Relaxed structures from a DFT study of the reaction Si2H5* → SiH(SiH3)* + H* (decomposition of an adsorbed fragment; the group's H moves to a surface Si atom that is three or more bonds from its site, and its Si atom bonds to a surface Si atom that is bonded to its site) at the two atoms of one dimer (Si-Si2H5 and Si-H) on otherwise clean Si0.5Ge0.5(001)-2×1, strained to the lattice of Si (−2.0%)

They can include metastable forms and reference structures, such as a clean host or a free molecule. Learned potentials proposed many of the starting structures, and made any amorphous part.

A slab (Ge55H38Si59), relaxed in r2SCAN+rVV10 with the first 64 atoms held:
152
Lattice="15.3748 0 0 0 15.3748 0 0 0 25" pbc="T T F"
H 1.922 0.803 6.033
H 5.766 0.766 6
H 9.609 0.803 6.033
H 13.453 0.766 6
H 1.922 3.04 6.033
H 9.609 3.04 6.033
H 5.766 3.078 6
H 13.453 3.078 6
H 1.922 4.647 6.033
H 5.766 4.647 6.033
H 9.609 4.61 6
H 13.453 4.61 6
H 1.922 6.884 6.033
H 5.766 6.884 6.033
H 9.609 6.921 6
H 13.453 6.921 6
H 1.922 8.453 6
H 5.766 8.453 6
H 9.609 8.453 6
H 13.453 8.491 6.033
H 13.453 10.728 6.033
H 1.922 10.765 6
H 5.766 10.765 6
H 9.609 10.765 6
H 1.922 12.335 6.033
H 5.766 12.335 6.033
H 9.609 12.297 6
H 13.453 12.335 6.033
H 1.922 14.571 6.033
H 5.766 14.571 6.033
H 9.609 14.609 6
H 13.453 14.571 6.033
Si 1.922 1.922 7.018
Ge 5.766 1.922 7.018
Si 9.609 1.922 7.018
Ge 13.453 1.922 7.018
Si 1.922 5.766 7.018
Si 5.766 5.766 7.018
Ge 9.609 5.766 7.018
Ge 13.453 5.766 7.018
Ge 1.922 9.609 7.018
Ge 5.766 9.609 7.018
Ge 9.609 9.609 7.018
Si 13.453 9.609 7.018
Si 1.922 13.453 7.018
Si 5.766 13.453 7.018
Ge 9.609 13.453 7.018
Si 13.453 13.453 7.018
Si 0 1.922 8.424
Ge 3.844 1.922 8.424
Si 7.687 1.922 8.424
Ge 11.531 1.922 8.424
Ge 0 5.766 8.424
Si 3.844 5.766 8.424
Ge 7.687 5.766 8.424
Ge 11.531 5.766 8.424
Ge 0 9.609 8.424
Si 3.844 9.609 8.424
Si 7.687 9.609 8.424
Si 11.531 9.609 8.424
Ge 0 13.453 8.424
Ge 3.844 13.453 8.424
Si 7.687 13.453 8.424
Si 11.531 13.453 8.424
Si 7.669 -0.001 9.793
Si 15.316 0.029 9.815
Ge 7.676 3.816 9.836
Si 11.598 3.846 9.834
Ge 15.325 3.816 9.846
Si 3.892 3.868 9.788
Ge 3.824 7.686 9.816
Ge 7.664 7.714 9.843
Ge 11.549 7.715 9.837
Si 15.344 7.685 9.825
Ge 3.877 11.505 9.832
Si 7.701 11.528 9.769
Si 11.567 11.535 9.773
Si 15.366 11.533 9.816
Ge 11.544 15.343 9.863
Ge 3.833 15.372 9.875
Si 1.847 0.023 11.149
Ge 1.976 3.811 11.143
Si 1.868 7.713 11.144
Si 1.907 11.51 11.119
Si 9.631 11.534 11.071
Ge 9.661 3.81 11.18
Si 9.607 7.723 11.161
Si 9.558 15.347 11.163
Si 13.463 0.006 11.304
Ge 5.749 3.838 11.315
Si 13.438 3.834 11.318
Ge 5.733 7.697 11.33
Ge 13.476 7.713 11.325
Ge 5.836 11.531 11.285
Ge 13.47 11.545 11.276
Ge 5.79 15.363 11.32
Si 9.668 9.649 12.43
Si 1.921 1.892 12.522
Si 9.598 1.866 12.53
Ge 1.913 5.783 12.538
Ge 9.656 5.802 12.534
Si 1.907 9.626 12.467
Ge 1.901 13.442 12.5
Si 9.585 13.408 12.461
Si 13.436 1.922 12.691
Si 13.477 9.641 12.745
Si 13.485 13.482 12.711
Ge 5.72 1.916 12.815
Ge 13.47 5.748 12.797
Ge 5.744 5.767 12.809
Ge 5.749 9.626 12.799
Ge 5.796 13.43 12.82
Si 7.869 9.625 13.921
Ge 0.041 1.872 14.039
Si 0.099 9.553 13.996
Si 3.679 9.703 14.033
Ge 11.452 9.703 14.024
Ge 11.458 13.304 13.986
Ge 7.785 1.764 14.126
Si 3.686 1.995 14.08
Ge 11.469 2.051 14.074
Ge 7.784 5.838 14.142
Si 0.087 5.917 14.124
Si 3.745 13.273 14.079
Si 7.855 13.52 14.066
Si 0.038 13.573 14.078
Ge 3.755 5.634 14.221
Ge 11.444 5.727 14.172
Si 0.951 3.898 14.848
Si 2.799 7.698 14.816
Si 0.944 11.569 14.785
Ge 2.859 15.307 14.885
Ge 10.544 15.349 14.872
Ge 8.775 3.802 15.001
Si 8.677 11.534 14.988
Si 8.496 7.82 15.277
Si 10.89 7.762 15.287
Si 0.574 7.774 15.517
Si 8.256 15.278 15.609
Ge 0.477 0.003 15.69
Si 11.071 3.846 15.654
Ge 3.221 11.485 15.662
Ge 11.054 11.521 15.701
Ge 3.21 3.739 15.753
H 7.707 11.482 16.488
H 11.385 7.843 16.694
H 5.894 8.201 17.033
Si 7.362 8.345 17.25
Si 7.712 10.605 17.788
H 9.013 10.909 18.425
H 7.745 7.569 18.461
H 6.599 11.25 18.529

A slab (Ge55H41Si59, net moment 1 μB), relaxed in r2SCAN+rVV10 with the first 64 atoms held:
155
Lattice="15.3748 0 0 0 15.3748 0 0 0 25" pbc="T T F"
H 1.922 0.803 6.033
H 5.766 0.766 6
H 9.609 0.803 6.033
H 13.453 0.766 6
H 1.922 3.04 6.033
H 9.609 3.04 6.033
H 5.766 3.078 6
H 13.453 3.078 6
H 1.922 4.647 6.033
H 5.766 4.647 6.033
H 9.609 4.61 6
H 13.453 4.61 6
H 1.922 6.884 6.033
H 5.766 6.884 6.033
H 9.609 6.921 6
H 13.453 6.921 6
H 1.922 8.453 6
H 5.766 8.453 6
H 9.609 8.453 6
H 13.453 8.491 6.033
H 13.453 10.728 6.033
H 1.922 10.765 6
H 5.766 10.765 6
H 9.609 10.765 6
H 1.922 12.335 6.033
H 5.766 12.335 6.033
H 9.609 12.297 6
H 13.453 12.335 6.033
H 1.922 14.571 6.033
H 5.766 14.571 6.033
H 9.609 14.609 6
H 13.453 14.571 6.033
Si 1.922 1.922 7.018
Ge 5.766 1.922 7.018
Si 9.609 1.922 7.018
Ge 13.453 1.922 7.018
Si 1.922 5.766 7.018
Si 5.766 5.766 7.018
Ge 9.609 5.766 7.018
Ge 13.453 5.766 7.018
Ge 1.922 9.609 7.018
Ge 5.766 9.609 7.018
Ge 9.609 9.609 7.018
Si 13.453 9.609 7.018
Si 1.922 13.453 7.018
Si 5.766 13.453 7.018
Ge 9.609 13.453 7.018
Si 13.453 13.453 7.018
Si 0 1.922 8.424
Ge 3.844 1.922 8.424
Si 7.687 1.922 8.424
Ge 11.531 1.922 8.424
Ge 0 5.766 8.424
Si 3.844 5.766 8.424
Ge 7.687 5.766 8.424
Ge 11.531 5.766 8.424
Ge 0 9.609 8.424
Si 3.844 9.609 8.424
Si 7.687 9.609 8.424
Si 11.531 9.609 8.424
Ge 0 13.453 8.424
Ge 3.844 13.453 8.424
Si 7.687 13.453 8.424
Si 11.531 13.453 8.424
Si 7.667 0.002 9.796
Si 15.326 0.033 9.808
Si 11.576 3.847 9.838
Ge 15.324 3.812 9.846
Si 3.881 3.862 9.787
Ge 3.85 7.687 9.808
Ge 7.662 7.713 9.844
Ge 11.552 7.714 9.836
Si 15.365 7.684 9.808
Si 0.004 11.535 9.808
Ge 3.862 11.509 9.825
Si 7.699 11.526 9.772
Si 11.542 11.532 9.778
Ge 7.685 3.819 9.854
Ge 11.532 15.34 9.874
Ge 3.843 15.373 9.882
Si 1.889 7.706 11.117
Si 1.905 11.497 11.134
Si 9.615 11.497 11.111
Si 1.85 0.029 11.15
Ge 1.964 3.811 11.153
Ge 9.67 3.838 11.231
Si 9.611 7.679 11.158
Ge 13.469 11.571 11.237
Si 9.541 15.367 11.188
Ge 5.799 0.016 11.339
Si 13.474 0.029 11.286
Ge 5.73 3.825 11.303
Si 13.426 3.826 11.298
Ge 5.742 7.675 11.345
Ge 13.5 7.694 11.292
Ge 5.818 11.555 11.264
Si 1.923 1.89 12.541
Ge 1.951 5.794 12.506
Si 1.952 9.598 12.461
Si 9.626 9.574 12.459
Ge 1.91 13.443 12.493
Si 9.555 13.397 12.466
Si 9.548 1.883 12.569
Ge 9.604 5.834 12.62
Si 13.44 1.93 12.694
Si 13.535 9.652 12.656
Si 13.535 13.503 12.676
Ge 5.76 5.727 12.805
Ge 13.46 5.734 12.77
Ge 5.713 9.659 12.753
Ge 5.794 13.443 12.82
Ge 5.768 1.931 12.854
Si 7.79 9.571 13.92
Ge 11.527 9.597 13.913
Ge 11.482 13.517 13.894
Si 0.116 9.609 13.952
Si 3.68 9.69 14.041
Ge 0.036 1.853 14.06
Si 3.709 2.032 14.087
Ge 11.468 2.086 14.062
Si 0.103 5.824 14.051
Si 3.742 13.323 14.075
Si 0.057 13.579 14.082
Si 7.835 13.559 14.111
Ge 7.822 1.976 14.209
Ge 7.764 5.614 14.179
Ge 3.731 5.718 14.154
Ge 11.465 5.79 14.192
Si 1.005 11.594 14.78
Ge 10.469 0.078 14.92
Si 1.015 3.85 14.852
Ge 2.863 15.358 14.893
Si 8.532 11.499 15.014
Si 0.752 7.745 15.246
Ge 10.95 11.559 15.184
Si 7.685 7.709 15.325
Si 3.152 7.755 15.261
Si 10.673 3.889 15.381
Si 11.452 7.819 15.467
Ge 3.267 11.508 15.634
Si 8.193 15.36 15.6
Ge 3.268 3.812 15.715
Ge 0.478 15.37 15.701
Ge 8.217 3.82 15.87
H 6.423 7.877 16.115
H 12.654 7.91 16.35
H 0.154 7.791 16.612
H 11.447 11.561 16.636
H 3.621 7.828 16.677
Si 9.491 8.071 16.748
H 8.134 11.146 16.655
Si 8.819 10.122 17.701
H 9.484 7.193 17.958
H 9.738 11.042 18.408
H 7.603 9.898 18.527

A slab (Ge55H38Si59, net moment 2 μB), relaxed in r2SCAN+rVV10 with the first 64 atoms held:
152
Lattice="15.3748 0 0 0 15.3748 0 0 0 25" pbc="T T F"
H 1.922 0.803 6.033
H 5.766 0.766 6
H 9.609 0.803 6.033
H 13.453 0.766 6
H 1.922 3.04 6.033
H 9.609 3.04 6.033
H 5.766 3.078 6
H 13.453 3.078 6
H 1.922 4.647 6.033
H 5.766 4.647 6.033
H 9.609 4.61 6
H 13.453 4.61 6
H 1.922 6.884 6.033
H 5.766 6.884 6.033
H 9.609 6.921 6
H 13.453 6.921 6
H 1.922 8.453 6
H 5.766 8.453 6
H 9.609 8.453 6
H 13.453 8.491 6.033
H 13.453 10.728 6.033
H 1.922 10.765 6
H 5.766 10.765 6
H 9.609 10.765 6
H 1.922 12.335 6.033
H 5.766 12.335 6.033
H 9.609 12.297 6
H 13.453 12.335 6.033
H 1.922 14.571 6.033
H 5.766 14.571 6.033
H 9.609 14.609 6
H 13.453 14.571 6.033
Si 1.922 1.922 7.018
Ge 5.766 1.922 7.018
Si 9.609 1.922 7.018
Ge 13.453 1.922 7.018
Si 1.922 5.766 7.018
Si 5.766 5.766 7.018
Ge 9.609 5.766 7.018
Ge 13.453 5.766 7.018
Ge 1.922 9.609 7.018
Ge 5.766 9.609 7.018
Ge 9.609 9.609 7.018
Si 13.453 9.609 7.018
Si 1.922 13.453 7.018
Si 5.766 13.453 7.018
Ge 9.609 13.453 7.018
Si 13.453 13.453 7.018
Si 0 1.922 8.424
Ge 3.844 1.922 8.424
Si 7.687 1.922 8.424
Ge 11.531 1.922 8.424
Ge 0 5.766 8.424
Si 3.844 5.766 8.424
Ge 7.687 5.766 8.424
Ge 11.531 5.766 8.424
Ge 0 9.609 8.424
Si 3.844 9.609 8.424
Si 7.687 9.609 8.424
Si 11.531 9.609 8.424
Ge 0 13.453 8.424
Ge 3.844 13.453 8.424
Si 7.687 13.453 8.424
Si 11.531 13.453 8.424
Si 7.668 0 9.797
Si 15.327 0.033 9.807
Si 11.576 3.849 9.838
Ge 15.326 3.812 9.845
Si 3.881 3.863 9.786
Ge 3.843 7.686 9.811
Ge 7.657 7.714 9.847
Ge 11.548 7.715 9.84
Si 15.365 7.684 9.809
Si 0.007 11.535 9.808
Ge 3.865 11.509 9.824
Si 7.704 11.527 9.773
Si 11.547 11.532 9.777
Ge 3.845 -0.001 9.879
Ge 7.681 3.819 9.851
Ge 11.534 15.34 9.874
Si 1.853 0.03 11.146
Si 1.883 7.707 11.127
Si 1.907 11.497 11.135
Si 9.623 11.503 11.111
Ge 1.964 3.809 11.153
Ge 9.663 3.839 11.225
Si 9.605 7.683 11.168
Ge 13.472 11.572 11.236
Si 9.546 15.367 11.187
Ge 5.799 0.015 11.337
Si 13.475 0.027 11.285
Ge 5.729 3.822 11.302
Si 13.428 3.82 11.294
Ge 5.737 7.674 11.347
Ge 13.497 7.691 11.292
Ge 5.822 11.555 11.262
Si 1.924 1.888 12.539
Ge 1.954 5.793 12.515
Si 1.951 9.601 12.472
Si 9.62 9.587 12.467
Ge 1.913 13.446 12.488
Si 9.545 13.395 12.474
Si 9.548 1.887 12.562
Ge 9.605 5.836 12.627
Si 13.441 1.926 12.693
Ge 5.708 9.659 12.75
Si 13.533 9.652 12.653
Si 13.536 13.501 12.677
Ge 5.76 5.721 12.804
Ge 13.456 5.727 12.764
Ge 5.79 13.443 12.817
Ge 5.766 1.928 12.851
Si 7.772 9.565 13.93
Ge 11.534 9.579 13.919
Ge 11.488 13.5 13.903
Si 0.104 9.608 13.96
Si 3.684 9.694 14.044
Ge 0.038 1.848 14.057
Si 3.708 2.031 14.085
Ge 11.466 2.075 14.054
Si 0.09 5.817 14.057
Si 3.74 13.32 14.073
Si 7.823 13.55 14.114
Si 0.062 13.579 14.075
Ge 7.821 1.968 14.203
Ge 7.75 5.594 14.198
Ge 3.738 5.708 14.16
Ge 11.467 5.778 14.192
Si 0.999 11.591 14.779
Ge 10.464 0.066 14.906
Si 1.01 3.846 14.852
Ge 2.865 15.356 14.891
Si 8.538 11.492 14.985
Si 0.779 7.738 15.198
Ge 10.953 11.545 15.209
Si 7.75 7.704 15.297
Si 3.177 7.753 15.262
Si 10.68 3.876 15.383
Si 11.49 7.798 15.467
Ge 3.262 11.511 15.636
Si 8.193 15.355 15.594
Ge 3.264 3.805 15.719
Ge 0.48 15.366 15.701
Ge 8.222 3.798 15.877
H 12.722 7.883 16.315
H 8.126 11.096 16.647
H 3.642 7.828 16.678
Si 9.522 8.079 16.741
Si 8.938 10.169 17.671
H 9.508 7.198 17.947
H 9.946 11.122 18.193
H 7.861 9.98 18.681

A slab (Ge55H38Si59), relaxed in r2SCAN+rVV10 with the first 64 atoms held:
152
Lattice="15.3748 0 0 0 15.3748 0 0 0 25" pbc="T T F"
H 1.922 0.803 6.033
H 5.766 0.766 6
H 9.609 0.803 6.033
H 13.453 0.766 6
H 1.922 3.04 6.033
H 9.609 3.04 6.033
H 5.766 3.078 6
H 13.453 3.078 6
H 1.922 4.647 6.033
H 5.766 4.647 6.033
H 9.609 4.61 6
H 13.453 4.61 6
H 1.922 6.884 6.033
H 5.766 6.884 6.033
H 9.609 6.921 6
H 13.453 6.921 6
H 1.922 8.453 6
H 5.766 8.453 6
H 9.609 8.453 6
H 13.453 8.491 6.033
H 13.453 10.728 6.033
H 1.922 10.765 6
H 5.766 10.765 6
H 9.609 10.765 6
H 1.922 12.335 6.033
H 5.766 12.335 6.033
H 9.609 12.297 6
H 13.453 12.335 6.033
H 1.922 14.571 6.033
H 5.766 14.571 6.033
H 9.609 14.609 6
H 13.453 14.571 6.033
Si 1.922 1.922 7.018
Ge 5.766 1.922 7.018
Si 9.609 1.922 7.018
Ge 13.453 1.922 7.018
Si 1.922 5.766 7.018
Si 5.766 5.766 7.018
Ge 9.609 5.766 7.018
Ge 13.453 5.766 7.018
Ge 1.922 9.609 7.018
Ge 5.766 9.609 7.018
Ge 9.609 9.609 7.018
Si 13.453 9.609 7.018
Si 1.922 13.453 7.018
Si 5.766 13.453 7.018
Ge 9.609 13.453 7.018
Si 13.453 13.453 7.018
Si 0 1.922 8.424
Ge 3.844 1.922 8.424
Si 7.687 1.922 8.424
Ge 11.531 1.922 8.424
Ge 0 5.766 8.424
Si 3.844 5.766 8.424
Ge 7.687 5.766 8.424
Ge 11.531 5.766 8.424
Ge 0 9.609 8.424
Si 3.844 9.609 8.424
Si 7.687 9.609 8.424
Si 11.531 9.609 8.424
Ge 0 13.453 8.424
Ge 3.844 13.453 8.424
Si 7.687 13.453 8.424
Si 11.531 13.453 8.424
Si 7.677 0.001 9.8
Si 15.318 0.028 9.81
Ge 15.325 3.822 9.84
Si 3.887 3.875 9.786
Ge 3.832 7.682 9.816
Ge 7.668 7.71 9.846
Ge 11.568 7.703 9.826
Si 15.355 7.687 9.821
Ge 3.865 11.507 9.818
Si 7.694 11.534 9.765
Si 11.581 11.545 9.76
Si 15.372 11.533 9.811
Ge 7.665 3.807 9.859
Si 11.566 3.837 9.866
Ge 11.534 15.339 9.873
Ge 3.843 15.372 9.88
Si 9.643 11.532 11.036
Si 1.85 0.027 11.143
Ge 1.97 3.821 11.142
Si 1.875 7.717 11.142
Si 9.63 7.674 11.134
Si 1.908 11.509 11.118
Si 9.551 15.311 11.197
Si 13.463 0.006 11.296
Ge 9.625 3.82 11.264
Ge 5.728 3.882 11.327
Si 13.435 3.866 11.304
Ge 5.734 7.685 11.333
Ge 13.491 7.725 11.312
Ge 5.812 11.523 11.26
Ge 13.48 11.543 11.264
Ge 5.805 15.366 11.335
Si 9.723 9.629 12.322
Si 1.914 1.897 12.513
Ge 1.908 5.79 12.541
Si 1.924 9.629 12.471
Ge 1.892 13.447 12.49
Si 9.542 13.365 12.501
Si 9.575 1.776 12.639
Si 13.476 1.948 12.648
Ge 9.573 5.827 12.617
Si 13.486 9.645 12.737
Si 13.496 13.476 12.697
Ge 5.68 1.942 12.797
Ge 13.46 5.776 12.796
Ge 5.763 9.627 12.768
Ge 5.762 13.41 12.808
Ge 5.792 5.792 12.865
Si 7.936 9.662 13.739
Ge 0.047 1.889 14.033
Ge 11.545 2.147 14.035
Si 0.106 9.56 13.986
Si 3.705 9.704 14.031
Ge 11.447 9.751 13.972
Ge 11.467 13.294 13.963
Si 3.664 2.007 14.081
Si 0.078 5.939 14.127
Si 3.723 13.266 14.077
Si 7.773 13.258 14.118
Si 0.038 13.578 14.069
Ge 7.682 2.123 14.19
Ge 3.758 5.641 14.211
Ge 11.432 5.868 14.164
Ge 7.788 5.84 14.294
Si 8.424 0.004 14.846
Ge 10.79 0.035 14.835
Si 0.947 3.921 14.844
Si 2.808 7.705 14.814
Si 0.947 11.574 14.777
Ge 2.85 15.31 14.874
Si 10.802 7.875 15.285
Si 8.408 7.985 15.29
Si 8.512 11.323 15.281
Si 10.782 3.945 15.39
Si 0.581 7.793 15.516
Ge 0.467 0.011 15.679
Ge 3.22 11.48 15.663
Ge 10.99 11.516 15.664
Ge 3.202 3.756 15.752
Ge 8.317 3.916 15.78
H 11.517 3.814 16.683
H 11.365 7.953 16.666
H 6.101 9.681 16.676
Si 7.595 9.689 16.792
Si 8.236 9.693 19.042
H 9.717 9.642 19.116
H 7.765 10.93 19.719
H 7.679 8.512 19.751

A slab (Ge55H38Si59), relaxed in r2SCAN+rVV10 with the first 64 atoms held:
152
Lattice="15.3748 0 0 0 15.3748 0 0 0 25" pbc="T T F"
H 1.922 0.803 6.033
H 5.766 0.766 6
H 9.609 0.803 6.033
H 13.453 0.766 6
H 1.922 3.04 6.033
H 9.609 3.04 6.033
H 5.766 3.078 6
H 13.453 3.078 6
H 1.922 4.647 6.033
H 5.766 4.647 6.033
H 9.609 4.61 6
H 13.453 4.61 6
H 1.922 6.884 6.033
H 5.766 6.884 6.033
H 9.609 6.921 6
H 13.453 6.921 6
H 1.922 8.453 6
H 5.766 8.453 6
H 9.609 8.453 6
H 13.453 8.491 6.033
H 13.453 10.728 6.033
H 1.922 10.765 6
H 5.766 10.765 6
H 9.609 10.765 6
H 1.922 12.335 6.033
H 5.766 12.335 6.033
H 9.609 12.297 6
H 13.453 12.335 6.033
H 1.922 14.571 6.033
H 5.766 14.571 6.033
H 9.609 14.609 6
H 13.453 14.571 6.033
Si 1.922 1.922 7.018
Ge 5.766 1.922 7.018
Si 9.609 1.922 7.018
Ge 13.453 1.922 7.018
Si 1.922 5.766 7.018
Si 5.766 5.766 7.018
Ge 9.609 5.766 7.018
Ge 13.453 5.766 7.018
Ge 1.922 9.609 7.018
Ge 5.766 9.609 7.018
Ge 9.609 9.609 7.018
Si 13.453 9.609 7.018
Si 1.922 13.453 7.018
Si 5.766 13.453 7.018
Ge 9.609 13.453 7.018
Si 13.453 13.453 7.018
Si 0 1.922 8.424
Ge 3.844 1.922 8.424
Si 7.687 1.922 8.424
Ge 11.531 1.922 8.424
Ge 0 5.766 8.424
Si 3.844 5.766 8.424
Ge 7.687 5.766 8.424
Ge 11.531 5.766 8.424
Ge 0 9.609 8.424
Si 3.844 9.609 8.424
Si 7.687 9.609 8.424
Si 11.531 9.609 8.424
Ge 0 13.453 8.424
Ge 3.844 13.453 8.424
Si 7.687 13.453 8.424
Si 11.531 13.453 8.424
Si 7.676 0.001 9.799
Si 15.319 0.029 9.81
Ge 15.325 3.822 9.84
Si 3.886 3.875 9.786
Ge 3.833 7.683 9.816
Ge 7.668 7.71 9.846
Ge 11.568 7.702 9.826
Si 15.355 7.687 9.82
Ge 3.864 11.507 9.818
Si 7.693 11.533 9.765
Si 11.582 11.545 9.76
Si 15.372 11.533 9.811
Ge 7.665 3.806 9.861
Si 11.565 3.836 9.868
Ge 11.534 15.339 9.872
Ge 3.843 15.373 9.88
Si 9.643 11.526 11.033
Si 1.849 0.028 11.143
Ge 1.97 3.822 11.143
Si 1.876 7.719 11.141
Si 9.63 7.671 11.135
Si 1.907 11.51 11.119
Si 9.551 15.306 11.195
Si 13.464 0.007 11.295
Ge 9.625 3.814 11.27
Ge 5.728 3.883 11.327
Si 13.436 3.867 11.303
Ge 5.735 7.686 11.333
Ge 13.491 7.725 11.312
Ge 5.811 11.524 11.26
Ge 13.48 11.543 11.264
Ge 5.805 15.367 11.335
Si 9.724 9.627 12.323
Si 1.913 1.898 12.515
Ge 1.907 5.793 12.539
Si 1.924 9.629 12.471
Ge 1.89 13.448 12.49
Si 9.541 13.36 12.493
Si 9.574 1.763 12.649
Si 13.478 1.949 12.647
Ge 9.573 5.825 12.619
Si 13.487 9.646 12.737
Si 13.495 13.476 12.696
Ge 5.678 1.943 12.797
Ge 13.461 5.777 12.796
Ge 5.762 9.628 12.768
Ge 5.76 13.411 12.807
Ge 5.791 5.794 12.866
Si 7.936 9.665 13.739
Ge 0.045 1.887 14.037
Ge 11.549 2.153 14.038
Si 0.106 9.557 13.987
Si 3.704 9.704 14.032
Ge 11.448 9.754 13.972
Ge 11.463 13.298 13.956
Si 3.664 2.008 14.082
Si 0.079 5.938 14.126
Si 3.722 13.268 14.076
Si 7.774 13.263 14.111
Si 0.036 13.575 14.07
Ge 7.676 2.132 14.195
Ge 3.756 5.644 14.21
Ge 11.434 5.872 14.165
Ge 7.787 5.845 14.295
Si 8.423 0.012 14.84
Ge 10.789 0.041 14.828
Si 0.946 3.919 14.845
Si 2.805 7.707 14.816
Si 0.946 11.571 14.777
Ge 2.849 15.312 14.875
Si 10.803 7.878 15.286
Si 8.409 7.991 15.291
Si 8.511 11.329 15.28
Si 10.782 3.95 15.393
Si 0.577 7.791 15.521
Ge 0.466 0.008 15.682
Ge 3.201 3.759 15.75
Ge 3.218 11.482 15.662
Ge 10.99 11.523 15.662
Ge 8.317 3.923 15.784
H 11.517 3.815 16.685
H 11.365 7.955 16.667
H 6.095 9.683 16.654
Si 7.586 9.695 16.787
Si 8.197 9.706 19.047
H 9.679 9.744 19.141
H 7.705 8.48 19.728
H 7.639 10.901 19.732

A slab (Ge55H38Si59), relaxed in r2SCAN+rVV10 with the first 64 atoms held:
152
Lattice="15.3748 0 0 0 15.3748 0 0 0 25" pbc="T T F"
H 1.922 0.803 6.033
H 5.766 0.766 6
H 9.609 0.803 6.033
H 13.453 0.766 6
H 1.922 3.04 6.033
H 9.609 3.04 6.033
H 5.766 3.078 6
H 13.453 3.078 6
H 1.922 4.647 6.033
H 5.766 4.647 6.033
H 9.609 4.61 6
H 13.453 4.61 6
H 1.922 6.884 6.033
H 5.766 6.884 6.033
H 9.609 6.921 6
H 13.453 6.921 6
H 1.922 8.453 6
H 5.766 8.453 6
H 9.609 8.453 6
H 13.453 8.491 6.033
H 13.453 10.728 6.033
H 1.922 10.765 6
H 5.766 10.765 6
H 9.609 10.765 6
H 1.922 12.335 6.033
H 5.766 12.335 6.033
H 9.609 12.297 6
H 13.453 12.335 6.033
H 1.922 14.571 6.033
H 5.766 14.571 6.033
H 9.609 14.609 6
H 13.453 14.571 6.033
Si 1.922 1.922 7.018
Ge 5.766 1.922 7.018
Si 9.609 1.922 7.018
Ge 13.453 1.922 7.018
Si 1.922 5.766 7.018
Si 5.766 5.766 7.018
Ge 9.609 5.766 7.018
Ge 13.453 5.766 7.018
Ge 1.922 9.609 7.018
Ge 5.766 9.609 7.018
Ge 9.609 9.609 7.018
Si 13.453 9.609 7.018
Si 1.922 13.453 7.018
Si 5.766 13.453 7.018
Ge 9.609 13.453 7.018
Si 13.453 13.453 7.018
Si 0 1.922 8.424
Ge 3.844 1.922 8.424
Si 7.687 1.922 8.424
Ge 11.531 1.922 8.424
Ge 0 5.766 8.424
Si 3.844 5.766 8.424
Ge 7.687 5.766 8.424
Ge 11.531 5.766 8.424
Ge 0 9.609 8.424
Si 3.844 9.609 8.424
Si 7.687 9.609 8.424
Si 11.531 9.609 8.424
Ge 0 13.453 8.424
Ge 3.844 13.453 8.424
Si 7.687 13.453 8.424
Si 11.531 13.453 8.424
Si 15.306 0.028 9.821
Ge 7.667 3.817 9.833
Si 11.559 3.847 9.839
Ge 15.299 3.818 9.847
Si 3.881 3.878 9.81
Ge 3.861 7.684 9.8
Ge 7.677 7.713 9.836
Ge 11.556 7.701 9.819
Si 15.355 7.686 9.813
Si -0.001 11.532 9.821
Ge 3.885 11.505 9.836
Si 7.709 11.534 9.764
Si 11.569 11.547 9.754
Si 7.674 15.372 9.802
Ge 11.523 15.336 9.88
Ge 3.842 15.37 9.89
Si 1.897 7.734 11.1
Si 9.626 7.702 11.14
Si 1.915 11.517 11.135
Si 9.648 11.573 11.051
Si 1.839 0.04 11.155
Ge 1.936 3.82 11.164
Ge 9.628 3.828 11.209
Si 9.541 15.317 11.207
Ge 5.754 3.843 11.329
Si 13.404 3.806 11.305
Ge 5.754 7.695 11.329
Ge 13.488 7.705 11.297
Ge 5.845 11.549 11.282
Ge 13.464 11.562 11.253
Ge 5.804 15.349 11.345
Si 13.453 15.366 11.314
Si 9.743 9.655 12.32
Si 9.586 1.867 12.529
Ge 1.983 5.845 12.521
Si 2.009 9.606 12.468
Si 9.545 13.381 12.537
Ge 1.908 13.458 12.511
Si 1.908 1.901 12.559
Ge 9.602 5.826 12.586
Si 13.406 1.908 12.703
Si 13.434 9.639 12.685
Si 13.451 13.466 12.729
Ge 5.737 1.916 12.825
Ge 13.384 5.735 12.752
Ge 5.799 5.771 12.827
Ge 5.811 9.637 12.768
Ge 5.849 13.421 12.866
Si 7.974 9.667 13.753
Si 0.061 9.644 13.906
Si 0.025 5.71 14.038
Si 3.766 9.697 14.037
Ge 11.446 9.718 13.994
Ge 11.44 13.252 14.034
Ge 0 1.8 14.079
Ge 7.797 1.764 14.144
Si 3.7 1.996 14.09
Ge 11.438 2.036 14.077
Si 3.767 13.3 14.074
Si 0.026 13.534 14.074
Ge 3.776 5.682 14.171
Ge 11.403 5.738 14.203
Si 7.865 13.377 14.208
Ge 7.768 5.931 14.28
Si 1.043 3.774 14.835
Si 0.931 7.689 14.755
Si 1.046 11.577 14.772
Ge 2.863 15.313 14.903
Ge 10.54 15.316 14.884
Ge 8.755 3.831 15.034
Si 3.253 7.748 15.242
Si 10.866 7.802 15.275
Si 8.479 8.01 15.322
Si 8.52 11.345 15.281
Ge 3.297 11.49 15.642
Si 8.269 15.263 15.615
Ge 3.279 3.781 15.727
Si 11.058 3.832 15.663
Ge 11.002 11.46 15.719
Ge 0.477 15.314 15.705
H 6.122 9.637 16.648
H 3.477 7.836 16.715
H 11.433 7.903 16.654
Si 7.613 9.71 16.796
Si 8.191 9.662 19.064
H 9.668 9.566 19.18
H 7.58 8.483 19.733
H 7.733 10.897 19.751
